Relaxed structures from a DFT study of NO on Se's site in free-standing monolayer 2H-WSe2

They can include metastable forms and reference structures, such as a clean host or a free molecule. Learned potentials proposed many of the starting structures, and made any amorphous part.

A slab (NOSe71W36, net moment 1 μB), relaxed in r2SCAN+rVV10:
109
Lattice="19.7951 0 0 -9.8975 17.143 0 0 0 19" pbc="T T F"
Se -0.016 1.894 7.591
Se 13.178 1.903 7.747
Se 16.449 1.897 7.685
Se -1.638 4.777 7.733
Se 6.588 13.316 7.747
Se -8.228 16.191 7.733
Se 4.916 16.17 7.726
Se 8.219 16.152 7.685
Se 6.61 1.896 7.774
Se 9.894 1.904 7.775
Se 4.965 4.77 7.793
Se 8.258 4.765 7.784
Se 11.551 4.766 7.773
Se 14.848 4.77 7.762
Se -3.293 7.614 7.788
Se 0.008 7.599 7.792
Se 3.299 7.631 7.774
Se 6.607 7.625 7.784
Se 9.907 7.623 7.783
Se 13.204 7.624 7.784
Se -4.948 10.475 7.793
Se -1.655 10.466 7.79
Se 1.64 10.465 7.787
Se 4.947 10.472 7.775
Se 8.255 10.476 7.773
Se 11.556 10.479 7.783
Se -6.599 13.339 7.789
Se -3.309 13.332 7.79
Se -0.015 13.324 7.78
Se 3.282 13.319 7.762
Se 9.906 13.33 7.762
Se -4.961 16.205 7.792
Se -1.663 16.186 7.787
Se 1.629 16.181 7.762
Se 3.25 1.964 7.88
Se 1.677 4.688 7.88
W 19.751 0.01 9.316
W 18.133 2.812 9.316
W 14.844 2.843 9.4
W 8.253 2.855 9.447
W 11.552 2.855 9.431
W -3.281 5.686 9.432
W 9.91 5.716 9.445
W 13.204 5.711 9.438
W 4.95 8.576 9.447
W 8.256 8.579 9.445
W 11.555 8.575 9.45
W 3.296 11.426 9.439
W 6.6 11.432 9.431
W 9.899 11.435 9.438
W -8.262 14.314 9.432
W 1.643 14.281 9.433
W 4.942 14.279 9.41
W 8.236 14.289 9.4
W -0.003 17.14 9.439
W 3.291 17.138 9.41
W 6.586 17.135 9.36
W 3.278 0.002 9.457
W 6.593 0.006 9.456
W 5.022 2.874 9.465
W -0.008 5.693 9.457
W 6.615 5.723 9.452
W 3.352 5.768 9.465
W -4.943 8.565 9.454
W -1.644 8.559 9.454
W 1.653 8.562 9.456
W -6.6 11.435 9.454
W -3.301 11.426 9.456
W -0.006 11.423 9.451
W -4.956 14.295 9.454
W -1.656 14.281 9.451
W 1.438 2.734 9.565
N -0.189 1.794 10.33
Se 16.53 1.882 11.032
Se 8.246 16.229 11.032
Se 3.334 1.927 11.097
Se 6.632 1.897 11.138
Se 9.912 1.902 11.104
Se 13.212 1.894 11.082
Se -1.629 4.655 11.077
Se 14.859 4.734 11.086
Se 1.688 4.779 11.097
Se 4.977 4.777 11.13
Se 8.266 4.764 11.113
Se 11.561 4.755 11.104
Se -3.29 7.586 11.109
Se -0.001 7.598 11.121
Se 6.61 7.632 11.113
Se 9.905 7.622 11.111
Se 13.203 7.61 11.113
Se 3.31 7.65 11.137
Se -4.951 10.474 11.119
Se -1.651 10.467 11.119
Se 1.649 10.477 11.111
Se 4.955 10.488 11.104
Se 8.25 10.49 11.104
Se 11.543 10.484 11.113
Se -3.307 13.335 11.119
Se 0.001 13.333 11.11
Se 3.303 13.338 11.093
Se 6.598 13.35 11.082
Se -6.622 13.356 11.109
Se 9.881 13.357 11.086
Se -4.966 16.198 11.121
Se -1.648 16.188 11.112
Se 1.657 16.189 11.093
Se 4.958 16.195 11.057
Se -8.33 16.26 11.077
O 0.511 2.198 11.409

A slab (NOSe71W36, charge +1), relaxed in HSE06:
109
Lattice="19.7233 0 0 -9.8616 17.0809 0 0 0 19" pbc="T T F"
Se 0.006 1.901 7.622
Se 16.41 1.899 7.718
Se 4.912 16.121 7.748
Se 8.206 16.108 7.718
Se 6.589 1.886 7.798
Se 9.862 1.898 7.79
Se 13.138 1.901 7.768
Se 4.916 4.736 7.812
Se 8.214 4.746 7.8
Se 11.503 4.749 7.789
Se -1.638 4.763 7.758
Se 14.791 4.755 7.778
Se -3.289 7.59 7.8
Se -0.004 7.602 7.797
Se 3.284 7.61 7.798
Se 6.574 7.587 7.799
Se 9.863 7.592 7.797
Se 13.149 7.595 7.797
Se -4.935 10.436 7.803
Se -1.651 10.438 7.799
Se 1.637 10.44 7.796
Se 4.932 10.438 7.789
Se 8.221 10.434 7.789
Se 11.509 10.436 7.797
Se -6.576 13.284 7.8
Se -3.291 13.279 7.799
Se -0.007 13.281 7.792
Se 3.279 13.278 7.778
Se 6.572 13.274 7.767
Se 9.87 13.278 7.778
Se -8.199 16.128 7.759
Se -4.924 16.123 7.797
Se -1.645 16.125 7.796
Se 1.634 16.128 7.778
Se 3.263 1.911 7.873
Se 1.643 4.717 7.872
W 13.15 0 9.427
W 16.435 -0.001 9.386
W 19.697 0.029 9.352
W 11.511 2.847 9.446
W 14.797 2.843 9.419
W 18.092 2.809 9.351
W -3.276 5.672 9.446
W 6.578 11.391 9.446
W 1.643 14.233 9.445
W 4.932 14.235 9.427
W 8.217 14.239 9.419
W -8.23 14.254 9.446
W 9.864 -0.002 9.451
W 1.5 2.764 9.545
W 4.969 2.833 9.475
W 8.225 2.846 9.459
W -0.02 5.706 9.463
W 3.295 5.734 9.475
W 6.568 5.689 9.466
W 9.863 5.693 9.458
W 13.151 5.692 9.451
W -1.647 8.54 9.462
W 1.639 8.546 9.464
W 4.934 8.546 9.459
W 8.218 8.541 9.458
W 11.506 8.54 9.461
W 14.792 8.535 9.463
W -3.291 11.384 9.464
W -0.005 11.388 9.459
W 3.288 11.39 9.451
W 9.861 11.389 9.451
W 13.144 11.389 9.464
W -4.932 14.23 9.462
W -1.646 14.229 9.459
W -6.573 17.057 9.463
W -3.284 17.073 9.464
N -0.151 1.81 10.364
Se 3.332 1.872 11.096
Se 6.609 1.882 11.134
Se 9.877 1.896 11.114
Se 13.167 1.893 11.094
Se 16.474 1.885 11.052
Se -1.628 4.663 11.092
Se 4.927 4.743 11.137
Se 8.223 4.744 11.122
Se 11.512 4.74 11.115
Se 14.799 4.725 11.101
Se 1.644 4.796 11.096
Se -3.285 7.568 11.118
Se -0.012 7.601 11.13
Se 3.291 7.629 11.134
Se 6.577 7.595 11.122
Se 9.862 7.591 11.121
Se 13.149 7.584 11.122
Se -4.936 10.435 11.126
Se -1.647 10.438 11.125
Se 1.644 10.45 11.12
Se 8.217 10.446 11.115
Se 11.499 10.441 11.122
Se 4.937 10.452 11.114
Se -6.594 13.298 11.118
Se -3.289 13.281 11.126
Se 0.005 13.288 11.117
Se 3.296 13.295 11.103
Se 6.579 13.302 11.094
Se 9.848 13.3 11.101
Se -4.928 16.117 11.13
Se -1.633 16.126 11.12
Se 1.656 16.134 11.103
Se 4.947 16.141 11.076
Se -8.281 16.185 11.093
Se 8.226 16.17 11.052
O 0.579 2.232 11.378

A slab (NOSe71W36, charge +1), relaxed in HSE06:
109
Lattice="19.7233 0 0 -9.8616 17.0809 0 0 0 19" pbc="T T F"
Se 0.053 1.928 7.701
Se 4.859 16.09 7.845
Se 3.32 1.911 7.878
Se 6.589 1.906 7.931
Se 9.858 1.908 7.948
Se 13.132 1.906 7.936
Se 16.379 1.967 7.908
Se -1.647 4.781 7.866
Se 1.672 4.766 7.878
Se 4.955 4.758 7.928
Se 14.784 4.772 7.948
Se 0.006 7.608 7.924
Se 3.301 7.599 7.932
Se -1.648 10.439 7.948
Se 1.642 10.438 7.938
Se 4.938 10.43 7.948
Se -3.289 13.28 7.948
Se -0.009 13.28 7.94
Se 3.275 13.266 7.937
Se 6.573 13.266 7.936
Se 9.881 13.263 7.948
Se 8.25 16.047 7.907
Se -8.187 16.11 7.865
Se -4.913 16.128 7.924
Se -1.644 16.13 7.938
Se 1.621 16.13 7.937
Se 8.231 4.755 7.956
Se 11.508 4.756 7.967
Se -3.291 7.595 7.957
Se 6.59 7.597 7.956
Se 9.87 7.596 7.972
Se 13.147 7.599 7.97
Se -4.933 10.437 7.965
Se 8.229 10.435 7.967
Se 11.512 10.432 7.97
Se -6.573 13.279 7.957
W 0.126 0.07 9.522
N 18.031 0.92 9.52
W 1.622 2.834 9.482
W -1.52 2.92 9.523
W 6.438 17.002 9.536
W 3.277 0.01 9.556
W 6.576 0.009 9.594
W 9.85 0.006 9.603
W 11.503 2.845 9.615
W 4.929 2.853 9.578
W 8.215 2.852 9.611
W 14.757 2.878 9.596
W -3.254 5.676 9.602
W 0.004 5.679 9.556
W 3.292 5.688 9.578
W 6.581 5.697 9.611
W 9.865 5.697 9.63
W 13.156 5.703 9.629
W -4.928 8.539 9.629
W -1.635 8.537 9.605
W 1.653 8.536 9.594
W 4.934 8.535 9.611
W 8.223 8.541 9.63
W 11.51 8.543 9.639
W -6.574 11.39 9.629
W -3.285 11.388 9.618
W 0 11.384 9.605
W 3.287 11.374 9.603
W 6.572 11.386 9.615
W 9.874 11.388 9.629
W -4.929 14.243 9.604
W -1.646 14.235 9.605
W 1.636 14.229 9.597
W 4.921 14.245 9.584
W 8.228 14.187 9.596
W -8.216 14.27 9.602
W 3.292 17.066 9.584
O 0.121 1.966 10.51
Se 3.225 1.917 11.205
Se 16.453 1.918 11.203
Se 1.63 4.68 11.205
Se 0.016 7.566 11.244
Se 8.244 16.137 11.203
Se -4.945 16.158 11.244
Se 6.554 1.903 11.259
Se 9.855 1.897 11.274
Se 13.153 1.883 11.264
Se -1.581 4.717 11.268
Se 4.921 4.738 11.252
Se 8.213 4.743 11.282
Se 11.511 4.739 11.286
Se 14.818 4.747 11.278
Se -3.266 7.576 11.271
Se 3.282 7.571 11.259
Se 6.571 7.588 11.282
Se 9.862 7.592 11.298
Se 13.158 7.593 11.299
Se -4.922 10.443 11.288
Se -1.636 10.432 11.272
Se 1.643 10.428 11.265
Se 4.926 10.432 11.274
Se 8.217 10.446 11.286
Se 11.512 10.445 11.299
Se -6.577 13.311 11.271
Se -3.289 13.294 11.272
Se -0.001 13.284 11.266
Se 3.284 13.279 11.253
Se 6.564 13.295 11.264
Se 9.877 13.306 11.278
Se -1.653 16.136 11.264
Se 1.637 16.132 11.253
Se 4.895 16.111 11.283
Se -8.21 16.2 11.267

A slab (NOSe71W36, net moment 1 μB), relaxed in HSE06:
109
Lattice="19.7233 0 0 -9.8616 17.0809 0 0 0 19" pbc="T T F"
Se 0.076 1.941 7.696
Se 3.32 1.91 7.893
Se 6.587 1.902 7.948
Se 16.358 1.971 7.908
Se -1.649 4.776 7.876
Se 1.671 4.766 7.893
Se 4.951 4.755 7.944
Se 0.005 7.608 7.936
Se 3.298 7.599 7.948
Se 8.243 16.027 7.908
Se -8.193 16.11 7.875
Se -4.913 16.127 7.937
Se 4.879 16.101 7.883
Se 9.857 1.903 7.964
Se 13.129 1.903 7.956
Se 8.227 4.751 7.969
Se 11.505 4.752 7.977
Se 14.78 4.774 7.958
Se -3.29 7.596 7.964
Se 6.585 7.595 7.969
Se 9.867 7.594 7.981
Se 13.148 7.602 7.975
Se -4.93 10.438 7.973
Se -1.645 10.441 7.96
Se 1.643 10.44 7.956
Se 4.934 10.431 7.964
Se 8.225 10.433 7.977
Se 11.514 10.431 7.975
Se -6.571 13.28 7.964
Se -3.285 13.282 7.96
Se -0.004 13.282 7.958
Se 3.279 13.272 7.959
Se 6.569 13.264 7.956
Se 9.881 13.259 7.958
Se -1.642 16.13 7.956
Se 1.629 16.13 7.959
W 0.106 0.063 9.53
N 18.057 0.935 9.536
W 1.618 2.832 9.493
W -1.536 2.906 9.53
W 3.277 0.005 9.567
W 6.575 0.006 9.609
W 9.853 0.004 9.622
W 8.214 2.849 9.625
W 11.499 2.845 9.629
W 4.929 2.85 9.594
W 14.758 2.881 9.609
W -3.258 5.681 9.609
W 0 5.681 9.567
W 3.29 5.689 9.594
W 6.578 5.695 9.625
W 9.863 5.696 9.639
W 13.151 5.708 9.635
W -4.927 8.541 9.635
W -1.636 8.538 9.615
W 1.65 8.537 9.609
W 4.931 8.535 9.625
W 8.221 8.54 9.639
W 11.51 8.542 9.643
W -6.571 11.389 9.635
W -3.284 11.389 9.628
W 0 11.385 9.621
W 3.286 11.377 9.622
W 6.57 11.381 9.629
W 9.876 11.381 9.635
W -4.929 14.241 9.615
W -1.645 14.234 9.621
W 1.638 14.23 9.618
W 4.923 14.246 9.608
W 8.231 14.186 9.609
W -8.214 14.265 9.609
W 6.47 17.02 9.568
W 3.294 17.067 9.608
O 0.14 1.977 10.528
Se 3.223 1.912 11.215
Se 16.428 1.944 11.249
Se 1.624 4.681 11.215
Se 8.254 16.101 11.249
Se 6.553 1.9 11.274
Se 9.854 1.896 11.289
Se 13.152 1.891 11.277
Se -1.59 4.71 11.27
Se 4.918 4.737 11.266
Se 8.213 4.742 11.293
Se 11.51 4.743 11.295
Se 14.809 4.756 11.281
Se -3.268 7.576 11.278
Se 0.011 7.564 11.256
Se 3.279 7.571 11.274
Se 6.57 7.587 11.293
Se 9.863 7.592 11.303
Se 13.158 7.596 11.304
Se -4.923 10.442 11.295
Se -1.638 10.431 11.283
Se 1.642 10.428 11.28
Se 4.926 10.431 11.289
Se 8.219 10.443 11.295
Se 11.514 10.442 11.304
Se -6.578 13.309 11.278
Se -3.29 13.293 11.283
Se -0.001 13.284 11.282
Se 3.287 13.282 11.274
Se 6.571 13.29 11.277
Se 9.88 13.293 11.281
Se -1.653 16.135 11.28
Se 1.641 16.133 11.274
Se 4.912 16.12 11.302
Se -8.22 16.195 11.27
Se -4.949 16.154 11.256

A slab (NOSe71W36, net moment 1 μB), relaxed in HSE06:
109
Lattice="19.7233 0 0 -9.8616 17.0809 0 0 0 19" pbc="T T F"
Se -0.005 1.9 7.441
Se 3.295 1.899 7.567
Se 6.576 1.9 7.616
Se 9.862 1.9 7.629
Se 13.149 1.9 7.619
Se 16.437 1.907 7.579
Se -1.651 4.739 7.579
Se 4.935 4.747 7.607
Se 8.221 4.745 7.629
Se 11.506 4.745 7.631
Se 14.792 4.745 7.615
Se 1.648 4.755 7.56
Se -3.289 7.59 7.619
Se -0.002 7.6 7.602
Se 3.29 7.591 7.615
Se 6.577 7.592 7.627
Se 9.863 7.591 7.634
Se 13.149 7.59 7.631
Se -4.932 10.436 7.629
Se -1.645 10.44 7.623
Se 1.644 10.44 7.621
Se 4.933 10.437 7.626
Se 8.219 10.436 7.627
Se 11.506 10.436 7.629
Se -6.575 13.283 7.616
Se -3.287 13.283 7.623
Se -0.001 13.285 7.625
Se 3.286 13.283 7.621
Se 6.576 13.283 7.615
Se 9.862 13.28 7.608
Se -8.217 16.125 7.568
Se -4.924 16.127 7.6
Se -1.642 16.132 7.623
Se 1.641 16.133 7.623
Se 4.923 16.129 7.601
Se 8.212 16.123 7.56
W 3.275 0.007 9.237
W 16.453 0.004 9.237
W -0.012 0.067 9.176
W -1.577 2.807 9.197
W 1.581 2.822 9.175
W 0.005 5.677 9.238
W 6.566 0.001 9.275
W 9.861 0.001 9.287
W 13.156 0.002 9.276
W 4.91 2.846 9.259
W 8.212 2.846 9.287
W 11.511 2.846 9.289
W 14.812 2.842 9.267
W -3.274 5.679 9.267
W 3.274 5.675 9.259
W 6.569 5.69 9.283
W 9.862 5.692 9.294
W 13.156 5.689 9.289
W -4.927 8.536 9.289
W -1.642 8.533 9.277
W 1.641 8.533 9.273
W 4.928 8.536 9.284
W 8.218 8.541 9.292
W 11.507 8.54 9.294
W -6.577 11.392 9.287
W -3.288 11.387 9.287
W 0 11.385 9.284
W 3.288 11.386 9.284
W 6.577 11.392 9.285
W 9.862 11.393 9.284
W -4.937 14.24 9.275
W -1.646 14.235 9.285
W 1.645 14.234 9.284
W 4.936 14.239 9.273
W -8.227 14.252 9.26
W 8.227 14.254 9.259
N 0.065 1.863 10.291
Se 3.208 1.905 10.886
Se 6.547 1.9 10.935
Se 9.86 1.898 10.948
Se 13.172 1.896 10.939
Se 16.506 1.894 10.894
Se -1.606 4.685 10.894
Se 1.61 4.674 10.892
Se 4.909 4.732 10.93
Se 8.21 4.742 10.95
Se 14.815 4.731 10.937
Se -3.275 7.572 10.939
Se 0.002 7.561 10.923
Se 3.276 7.567 10.932
Se 6.568 7.587 10.948
Se -4.932 10.439 10.949
Se -1.642 10.43 10.943
Se 1.644 10.429 10.941
Se 4.932 10.438 10.945
Se 8.219 10.446 10.948
Se 11.504 10.446 10.95
Se -6.59 13.308 10.935
Se -3.296 13.291 10.943
Se 0 13.285 10.945
Se 3.296 13.289 10.941
Se 6.589 13.307 10.932
Se 9.861 13.31 10.93
Se -4.958 16.148 10.925
Se -1.653 16.136 10.943
Se 1.651 16.135 10.943
Se 4.958 16.145 10.923
Se -8.264 16.197 10.886
Se 8.262 16.196 10.892
Se 11.512 4.741 10.952
Se 9.861 7.591 10.955
Se 13.155 7.587 10.952
O -0.073 1.942 11.559

A slab (NOSe71W36, charge -1), relaxed in r2SCAN+rVV10:
109
Lattice="19.7951 0 0 -9.8975 17.143 0 0 0 19" pbc="T T F"
Se 0.001 1.903 7.404
Se 3.311 1.904 7.561
Se 6.6 1.903 7.625
Se 9.898 1.904 7.641
Se 13.196 1.903 7.623
Se 16.486 1.904 7.56
Se -1.655 4.771 7.56
Se 1.656 4.771 7.561
Se 4.949 4.761 7.619
Se 8.248 4.76 7.641
Se 11.547 4.76 7.64
Se 14.847 4.761 7.618
Se -3.299 7.62 7.624
Se 0.001 7.627 7.609
Se 3.3 7.62 7.625
Se 6.598 7.619 7.641
Se 9.898 7.618 7.646
Se 13.198 7.619 7.641
Se -4.949 10.475 7.642
Se -1.65 10.478 7.636
Se 1.651 10.478 7.636
Se 4.95 10.475 7.642
Se 8.247 10.476 7.641
Se 11.549 10.476 7.641
Se -6.596 13.332 7.625
Se -3.297 13.331 7.636
Se 0 13.333 7.64
Se 3.298 13.331 7.635
Se 6.597 13.332 7.624
Se 9.898 13.333 7.618
Se -8.242 16.18 7.561
Se -4.941 16.185 7.61
Se -1.647 16.189 7.636
Se 1.648 16.189 7.635
Se 4.942 16.185 7.608
Se 8.243 16.18 7.56
W 3.281 0.01 9.238
W 16.516 0.01 9.237
W 0 0.088 9.162
W -1.571 2.812 9.162
W 1.573 2.811 9.163
W 0 5.692 9.238
W 6.591 0 9.289
W 13.206 0.001 9.287
W 4.924 2.847 9.267
W 14.872 2.847 9.266
W 8.24 2.853 9.301
W 11.556 2.853 9.301
W -3.278 5.696 9.266
W 3.279 5.696 9.267
W 6.591 5.709 9.298
W 9.898 5.711 9.307
W 13.205 5.709 9.297
W -4.941 8.565 9.301
W -1.646 8.563 9.288
W 1.647 8.563 9.288
W 4.942 8.565 9.302
W 8.246 8.572 9.308
W 11.55 8.572 9.308
W -6.599 11.437 9.302
W -3.298 11.428 9.303
W 0.001 11.426 9.302
W 3.299 11.428 9.303
W 6.6 11.437 9.301
W 9.898 11.437 9.298
W -8.251 14.311 9.267
W -4.954 14.291 9.289
W -1.651 14.286 9.302
W 1.652 14.286 9.301
W 4.955 14.291 9.288
W 8.253 14.312 9.267
W 0.001 17.141 9.302
N 0 1.904 10.307
Se 3.195 1.913 10.892
Se 16.602 1.913 10.891
Se -1.605 4.666 10.891
Se 1.605 4.665 10.891
Se 4.917 4.743 10.94
Se 14.879 4.743 10.939
Se 0.001 7.575 10.935
Se 9.898 13.37 10.94
Se -4.985 16.211 10.935
Se 4.987 16.212 10.934
Se -8.308 16.276 10.891
Se 8.308 16.277 10.891
Se 6.565 1.904 10.952
Se 9.899 1.904 10.964
Se 13.232 1.904 10.951
Se 8.238 4.757 10.966
Se 11.558 4.757 10.965
Se -3.282 7.588 10.951
Se 3.283 7.588 10.952
Se 6.59 7.612 10.966
Se 9.898 7.618 10.971
Se 13.206 7.611 10.966
Se -4.948 10.475 10.965
Se -1.648 10.463 10.962
Se 1.649 10.464 10.962
Se 4.949 10.475 10.965
Se 8.25 10.486 10.966
Se 11.546 10.486 10.966
Se -3.308 13.34 10.962
Se 0.001 13.333 10.966
Se 3.309 13.34 10.962
Se -6.615 13.362 10.952
Se 6.616 13.363 10.951
Se -1.66 16.195 10.962
Se 1.661 16.195 10.961
O -0.002 1.904 11.596

A slab (NOSe71W36, charge -1), relaxed in r2SCAN+rVV10:
109
Lattice="19.7951 0 0 -9.8975 17.143 0 0 0 19" pbc="T T F"
Se 0.1 1.962 7.671
Se 3.343 1.908 7.874
Se 6.614 1.902 7.936
Se 16.412 1.972 7.931
Se -1.656 4.774 7.889
Se 1.675 4.797 7.874
Se 4.967 4.771 7.928
Se 0.001 7.634 7.933
Se 3.306 7.632 7.935
Se 8.265 16.082 7.931
Se -8.24 16.177 7.888
Se -4.935 16.183 7.933
Se 4.934 16.181 7.935
Se 9.894 1.902 7.956
Se 13.177 1.901 7.962
Se 8.257 4.764 7.953
Se 11.548 4.766 7.964
Se 14.837 4.788 7.958
Se -3.298 7.617 7.961
Se 6.606 7.624 7.953
Se 9.904 7.621 7.964
Se 13.201 7.631 7.963
Se -4.944 10.478 7.967
Se -1.65 10.478 7.958
Se 1.648 10.482 7.952
Se 4.945 10.473 7.956
Se 8.253 10.473 7.963
Se 11.561 10.472 7.963
Se -6.599 13.334 7.961
Se -3.297 13.33 7.958
Se 0 13.332 7.96
Se 3.297 13.331 7.966
Se 6.586 13.316 7.962
Se 9.917 13.31 7.958
Se -1.645 16.185 7.953
Se 1.648 16.188 7.966
W 1.647 2.855 9.469
W 3.289 0.005 9.565
W 6.6 0.003 9.606
W 9.89 0 9.623
W 0.058 0.08 9.563
W -1.55 2.867 9.563
W 4.953 2.859 9.582
W 8.243 2.857 9.616
W 11.533 2.856 9.625
W 14.796 2.897 9.621
W -3.272 5.703 9.616
W 0 5.702 9.565
W 3.304 5.716 9.582
W 6.602 5.715 9.61
W 9.898 5.716 9.625
W 13.194 5.733 9.627
W -4.943 8.573 9.631
W -1.642 8.569 9.615
W 1.654 8.569 9.606
W 4.947 8.566 9.616
W 8.25 8.569 9.625
W 11.553 8.573 9.631
W -6.593 11.431 9.631
W -3.295 11.43 9.627
W 0 11.427 9.623
W 3.296 11.42 9.623
W 6.591 11.415 9.625
W 9.913 11.415 9.627
W 8.258 14.22 9.621
W -8.244 14.314 9.616
W -4.947 14.292 9.616
W -1.65 14.285 9.623
W 1.645 14.282 9.627
W 4.942 14.295 9.63
W 3.305 17.131 9.63
W 6.538 17.108 9.637
N 18.151 0.955 9.679
O 0.208 2.024 10.537
Se 3.243 1.923 11.207
Se 1.638 4.702 11.207
Se 6.578 1.907 11.269
Se 9.884 1.904 11.288
Se 13.182 1.907 11.289
Se 16.414 1.987 11.325
Se -1.594 4.716 11.273
Se 4.938 4.754 11.255
Se 8.241 4.761 11.282
Se 11.546 4.764 11.29
Se 14.85 4.786 11.284
Se -3.281 7.605 11.283
Se 0.011 7.589 11.258
Se 3.292 7.599 11.269
Se 6.595 7.612 11.282
Se 9.898 7.618 11.292
Se 13.202 7.627 11.298
Se -4.941 10.48 11.295
Se -1.645 10.468 11.287
Se 1.647 10.464 11.283
Se 4.942 10.463 11.288
Se 8.25 10.472 11.29
Se 11.558 10.475 11.298
Se -3.303 13.34 11.287
Se -0.004 13.33 11.29
Se 3.296 13.325 11.289
Se 6.594 13.318 11.289
Se 9.921 13.322 11.284
Se -6.6 13.355 11.284
Se 8.279 16.075 11.326
Se -4.969 16.214 11.258
Se -1.661 16.193 11.283
Se 1.642 16.19 11.289
Se 4.933 16.18 11.329
Se -8.26 16.26 11.272

A slab (NOSe71W36, charge -1), relaxed in r2SCAN+rVV10:
109
Lattice="19.7951 0 0 -9.8975 17.143 0 0 0 19" pbc="T T F"
Se 0.001 1.948 7.58
Se 3.301 1.884 7.723
Se 16.496 1.884 7.723
Se -1.668 4.823 7.67
Se 1.669 4.824 7.67
Se -3.306 7.645 7.735
Se 3.307 7.645 7.735
Se 0.001 7.67 7.715
Se 6.585 1.9 7.778
Se 9.898 1.902 7.78
Se 13.211 1.9 7.778
Se 8.247 4.749 7.772
Se 11.549 4.749 7.771
Se 4.95 4.756 7.751
Se 14.846 4.756 7.75
Se 6.598 7.61 7.761
Se 9.898 7.603 7.769
Se 13.199 7.61 7.761
Se -4.951 10.484 7.763
Se -1.653 10.506 7.751
Se 1.653 10.506 7.751
Se 4.952 10.484 7.762
Se 8.241 10.456 7.772
Se 11.555 10.456 7.772
Se -6.599 13.333 7.758
Se 6.6 13.332 7.757
Se 9.898 13.277 7.765
Se -3.311 13.351 7.779
Se 0 13.355 7.769
Se 3.312 13.351 7.778
Se -4.99 16.195 7.785
Se -1.661 16.2 7.78
Se 1.662 16.2 7.779
Se 4.991 16.195 7.783
Se -8.367 16.204 7.89
Se 8.369 16.204 7.89
W -1.618 2.912 9.298
W 1.62 2.912 9.299
W 0 5.742 9.347
W 6.575 -0.001 9.443
W 9.898 0.002 9.443
W 4.909 2.855 9.419
W 8.239 2.851 9.441
W 11.557 2.851 9.44
W 14.888 2.854 9.418
W -3.286 5.733 9.388
W 3.287 5.734 9.388
W 6.59 5.706 9.425
W 9.898 5.702 9.435
W 13.207 5.706 9.424
W -4.943 8.571 9.419
W -1.65 8.589 9.399
W 1.651 8.589 9.399
W 4.944 8.572 9.419
W 8.243 8.551 9.431
W 11.553 8.551 9.431
W -6.591 11.431 9.434
W -3.301 11.435 9.428
W 0 11.443 9.422
W 3.302 11.435 9.427
W 6.592 11.431 9.433
W 9.898 11.393 9.436
W -4.971 14.29 9.446
W -1.652 14.295 9.439
W 1.653 14.294 9.438
W 4.972 14.289 9.444
W 3.323 17.141 9.442
W 3.268 0.015 9.452
W 16.529 0.014 9.451
W 8.26 14.173 9.453
W 11.536 14.173 9.454
W 0.001 0.295 9.581
N 0.001 2.159 10.312
Se -1.612 4.757 11.021
Se 1.613 4.758 11.021
Se 0.001 7.619 11.046
Se 3.186 1.943 11.063
Se 6.56 1.912 11.095
Se 9.898 1.905 11.104
Se 13.236 1.911 11.094
Se 16.611 1.943 11.062
Se 4.915 4.765 11.072
Se 8.237 4.757 11.098
Se 11.559 4.757 11.097
Se 14.881 4.764 11.072
Se -3.283 7.619 11.07
Se 3.284 7.619 11.071
Se 6.585 7.608 11.09
Se 9.898 7.606 11.097
Se 13.212 7.607 11.09
Se 8.238 10.449 11.096
Se 11.558 10.449 11.097
Se -4.943 10.469 11.091
Se -1.646 10.478 11.082
Se 1.647 10.478 11.081
Se 4.944 10.469 11.091
Se -6.59 13.312 11.13
Se -3.305 13.337 11.097
Se 0.001 13.338 11.098
Se 3.306 13.337 11.097
Se 6.591 13.312 11.129
Se 9.898 13.261 11.126
Se -8.288 16.138 11.089
Se 8.289 16.138 11.088
Se -4.983 16.202 11.111
Se -1.661 16.197 11.104
Se 1.662 16.197 11.103
Se 4.984 16.201 11.11
O 0 1.376 11.42
